Relaxed structures: P63/mmc Mg(0001) on Pm-3m Ca3PN(110)

15 cells of Mg(0001) on 4 of Ca3PN(110), with [11-20] along [001]; the film is strained by −0.3% and −2.3% in the plane and +0.8% along its normal. The learned potential PET-MAD placed the film on the substrate, for up to three pairs of terminations. DFT then relaxed up to 6 Å on each side of the interface, with the rest of the substrate held and the rest of the film rigid, and the same atoms of each slab alone.

The interface (Ca84Mg75N28P28), relaxed in r2SCAN+rVV10:
215
Lattice="-9.3948 0 0 -4.6974 -13.2863 0 0 0 50.4" pbc="T T F"
Ca -11.749 -7.852 7.486
Ca -7.052 -7.852 7.486
Ca -7.052 -1.209 7.486
Ca -2.354 -1.209 7.486
Ca -9.398 -10.203 8.521
Ca -4.7 -10.203 8.521
N -11.748 -9.816 8.546
N -7.05 -9.816 8.546
Ca -9.398 -3.56 8.521
Ca -4.7 -3.56 8.521
N -7.05 -3.172 8.546
N -2.353 -3.172 8.546
P -9.402 -6.761 8.832
P -4.705 -6.761 8.832
P -9.402 -0.118 8.832
P -4.705 -0.118 8.832
Ca -11.744 -11.866 10.009
Ca -7.047 -11.866 10.009
Ca -7.047 -5.223 10.009
Ca -2.349 -5.223 10.009
Ca -11.744 -8.59 10.513
Ca -7.047 -8.59 10.513
Ca -7.047 -1.947 10.513
Ca -2.349 -1.947 10.513
Ca -9.395 -13.242 11.913
Ca -4.698 -13.242 11.913
N -11.746 -6.662 11.902
N -7.048 -6.662 11.902
Ca -9.395 -6.599 11.913
Ca -4.698 -6.599 11.913
N -7.048 -0.019 11.902
N -2.351 -0.019 11.902
P -9.402 -10.013 11.975
P -4.704 -10.013 11.975
P -9.402 -3.37 11.975
P -4.704 -3.37 11.975
Ca -11.744 -11.625 13.556
Ca -7.046 -11.625 13.556
Ca -11.744 -8.304 13.556
Ca -7.046 -8.304 13.556
Ca -7.046 -4.982 13.556
Ca -2.349 -4.982 13.556
Ca -7.046 -1.661 13.556
Ca -2.349 -1.661 13.556
N -11.743 -9.965 15.217
Ca -9.395 -9.965 15.217
N -7.046 -9.965 15.217
Ca -4.697 -9.965 15.217
P -9.395 -6.643 15.217
P -4.697 -6.643 15.217
Ca -9.395 -3.322 15.217
N -7.046 -3.322 15.217
Ca -4.697 -3.322 15.217
N -2.349 -3.322 15.217
P -4.697 0 15.217
P 0 0 15.217
Ca -11.744 -11.625 16.878
Ca -7.046 -11.625 16.878
Ca -11.744 -8.304 16.878
Ca -7.046 -8.304 16.878
Ca -7.046 -4.982 16.878
Ca -2.349 -4.982 16.878
Ca -7.046 -1.661 16.878
Ca -2.349 -1.661 16.878
P -9.395 -9.965 18.539
P -4.697 -9.965 18.539
Ca -9.395 -6.643 18.539
N -7.046 -6.643 18.539
Ca -4.697 -6.643 18.539
N -2.349 -6.643 18.539
P -9.395 -3.322 18.539
P -4.697 -3.322 18.539
N -7.046 0 18.539
Ca -4.697 0 18.539
N -2.349 0 18.539
Ca 0 0 18.539
Ca -11.743 -11.625 20.199
Ca -7.046 -11.625 20.199
Ca -11.744 -8.304 20.199
Ca -7.046 -8.304 20.199
Ca -7.046 -4.982 20.199
Ca -2.349 -4.982 20.199
Ca -7.046 -1.661 20.199
Ca -2.349 -1.661 20.199
N -11.744 -9.965 21.86
Ca -9.395 -9.965 21.86
N -7.046 -9.965 21.86
Ca -4.697 -9.965 21.86
P -9.395 -6.643 21.86
P -4.697 -6.643 21.86
Ca -9.395 -3.322 21.86
N -7.046 -3.322 21.86
Ca -4.697 -3.322 21.86
N -2.349 -3.322 21.86
P -4.697 0 21.86
P 0 0 21.86
Ca -11.744 -11.625 23.521
Ca -7.046 -11.625 23.521
Ca -11.744 -8.304 23.521
Ca -7.046 -8.304 23.521
Ca -7.046 -4.982 23.521
Ca -2.349 -4.982 23.521
Ca -7.046 -1.661 23.521
Ca -2.349 -1.661 23.521
P -4.697 -3.409 24.963
Ca -9.395 -13.045 25.143
P -9.396 -9.986 25.079
Ca -9.395 -6.452 25.083
P -9.395 -3.334 25.111
N -11.727 -6.685 25.18
N -7.064 -6.685 25.18
Ca -4.698 -6.726 25.216
N -7.05 -0.012 25.234
N -2.346 -0.013 25.234
P -4.698 -10.008 25.254
Ca -9.395 -0.166 25.285
Ca -6.688 -1.945 26.604
Ca -2.705 -1.946 26.604
Ca -11.452 -8.475 26.663
Ca -7.339 -8.475 26.663
Ca -7.025 -5.114 26.976
Ca -2.371 -5.115 26.977
Ca -11.824 -11.834 27.082
Ca -6.967 -11.834 27.084
P -9.395 -13.224 28.117
P -9.396 -6.68 28.11
P -4.698 -6.733 28.189
Ca -4.698 -9.654 28.263
N -6.933 -3.226 28.503
N -2.46 -3.227 28.505
P -9.396 -0.035 28.539
Ca -9.394 -3.426 28.648
N -11.755 -9.761 28.797
N -7.037 -9.762 28.795
Ca -9.396 -10.274 28.88
Ca -4.7 -3.959 29.1
Ca -6.787 -1.257 29.614
Ca -2.611 -1.26 29.615
Ca -11.685 -7.509 29.674
Ca -7.106 -7.507 29.673
Mg -12.132 -10.582 30.656
Mg -6.66 -10.579 30.657
Mg -4.697 -13.183 31.151
Mg -4.706 -8.255 32.409
Mg -9.403 -5.367 32.39
Mg -9.404 -10.594 32.516
Mg -6.264 -5.314 32.496
Mg -3.16 -5.32 32.5
Mg -7.885 -2.565 32.549
Mg -4.707 -2.494 32.517
Mg -11.191 -13.037 32.582
Mg -7.614 -13.037 32.582
Mg -1.534 -2.572 32.555
Mg -11.008 -8.066 32.784
Mg -7.8 -8.069 32.78
Mg -4.719 -11.321 33.778
Mg -11.028 -11.352 35.129
Mg -7.776 -11.352 35.132
Mg -10.97 -6.078 35.141
Mg -7.837 -6.078 35.134
Mg -4.71 -6.118 35.082
Mg -9.4 -3.412 35.127
Mg -6.266 -3.396 35.102
Mg -3.146 -3.395 35.113
Mg -7.893 -0.682 35.128
Mg -4.702 -0.694 35.081
Mg -1.523 -0.681 35.136
Mg -9.402 -8.765 35.231
Mg -6.208 -8.802 35.192
Mg -3.211 -8.802 35.192
Mg -10.972 -13.193 37.738
Mg -7.84 -13.193 37.738
Mg -4.709 -13.193 37.738
Mg -12.538 -10.536 37.738
Mg -9.406 -10.536 37.738
Mg -6.275 -10.536 37.738
Mg -10.972 -7.878 37.738
Mg -7.84 -7.878 37.738
Mg -4.709 -7.878 37.738
Mg -9.406 -5.221 37.738
Mg -6.275 -5.221 37.738
Mg -3.143 -5.221 37.738
Mg -7.84 -2.564 37.738
Mg -4.709 -2.564 37.738
Mg -1.577 -2.564 37.738
Mg -10.972 -11.395 40.349
Mg -7.84 -11.395 40.349
Mg -4.709 -11.395 40.349
Mg -9.406 -8.738 40.349
Mg -6.275 -8.738 40.349
Mg -3.143 -8.738 40.349
Mg -10.972 -6.08 40.349
Mg -7.84 -6.08 40.349
Mg -4.709 -6.08 40.349
Mg -9.406 -3.423 40.349
Mg -6.275 -3.423 40.349
Mg -3.143 -3.423 40.349
Mg -7.84 -0.766 40.349
Mg -4.709 -0.766 40.349
Mg -1.577 -0.766 40.349
Mg -10.973 -13.193 42.982
Mg -7.841 -13.193 42.982
Mg -4.71 -13.193 42.982
Mg -12.539 -10.536 42.982
Mg -9.407 -10.536 42.982
Mg -6.276 -10.536 42.982
Mg -10.973 -7.879 42.982
Mg -7.841 -7.879 42.982
Mg -4.71 -7.879 42.982
Mg -9.407 -5.221 42.982
Mg -6.276 -5.221 42.982
Mg -3.144 -5.221 42.982
Mg -7.841 -2.564 42.982
Mg -4.71 -2.564 42.982
Mg -1.578 -2.564 42.982

The strained slab of P63/mmc Mg(0001) alone (Mg75), relaxed in r2SCAN+rVV10:
75
Lattice="-9.3948 0 0 -4.6974 -13.2863 0 0 0 24" pbc="T T F"
Mg -10.974 -13.211 6.763
Mg -7.848 -13.211 6.764
Mg -4.714 -13.214 6.768
Mg -12.543 -10.556 6.769
Mg -9.411 -10.552 6.76
Mg -6.281 -10.558 6.768
Mg -10.976 -7.894 6.762
Mg -7.846 -7.894 6.762
Mg -4.713 -7.893 6.757
Mg -9.411 -5.239 6.762
Mg -6.28 -5.238 6.762
Mg -3.147 -5.238 6.762
Mg -7.845 -2.583 6.762
Mg -4.713 -2.581 6.762
Mg -1.582 -2.583 6.762
Mg -10.974 -11.4 9.395
Mg -7.843 -11.4 9.395
Mg -4.711 -11.4 9.395
Mg -9.409 -8.742 9.395
Mg -6.276 -8.742 9.392
Mg -3.146 -8.742 9.392
Mg -10.975 -6.085 9.395
Mg -7.843 -6.085 9.395
Mg -4.711 -6.085 9.394
Mg -9.409 -3.428 9.394
Mg -6.277 -3.428 9.394
Mg -3.145 -3.428 9.394
Mg -7.843 -0.77 9.393
Mg -4.711 -0.771 9.395
Mg -1.579 -0.77 9.393
Mg -10.973 -13.212 11.999
Mg -7.842 -13.212 11.999
Mg -4.71 -13.212 11.999
Mg -12.539 -10.555 11.999
Mg -9.408 -10.555 11.999
Mg -6.276 -10.555 11.999
Mg -10.973 -7.898 11.999
Mg -7.842 -7.898 11.999
Mg -4.71 -7.898 11.999
Mg -9.408 -5.24 11.999
Mg -6.276 -5.24 11.999
Mg -3.144 -5.24 11.999
Mg -7.842 -2.583 11.999
Mg -4.71 -2.583 11.999
Mg -1.579 -2.583 11.999
Mg -10.974 -11.414 14.61
Mg -7.842 -11.414 14.61
Mg -4.71 -11.414 14.61
Mg -9.408 -8.757 14.61
Mg -6.276 -8.757 14.61
Mg -3.145 -8.757 14.61
Mg -10.974 -6.1 14.61
Mg -7.842 -6.1 14.61
Mg -4.71 -6.1 14.61
Mg -9.408 -3.443 14.61
Mg -6.276 -3.443 14.61
Mg -3.145 -3.443 14.61
Mg -7.842 -0.785 14.61
Mg -4.71 -0.785 14.61
Mg -1.579 -0.785 14.61
Mg -10.975 -13.213 17.243
Mg -7.843 -13.213 17.243
Mg -4.711 -13.213 17.243
Mg -12.54 -10.555 17.243
Mg -9.409 -10.555 17.243
Mg -6.277 -10.555 17.243
Mg -10.975 -7.898 17.243
Mg -7.843 -7.898 17.243
Mg -4.711 -7.898 17.243
Mg -9.409 -5.241 17.243
Mg -6.277 -5.241 17.243
Mg -3.146 -5.241 17.243
Mg -7.843 -2.583 17.243
Mg -4.711 -2.583 17.243
Mg -1.58 -2.583 17.243
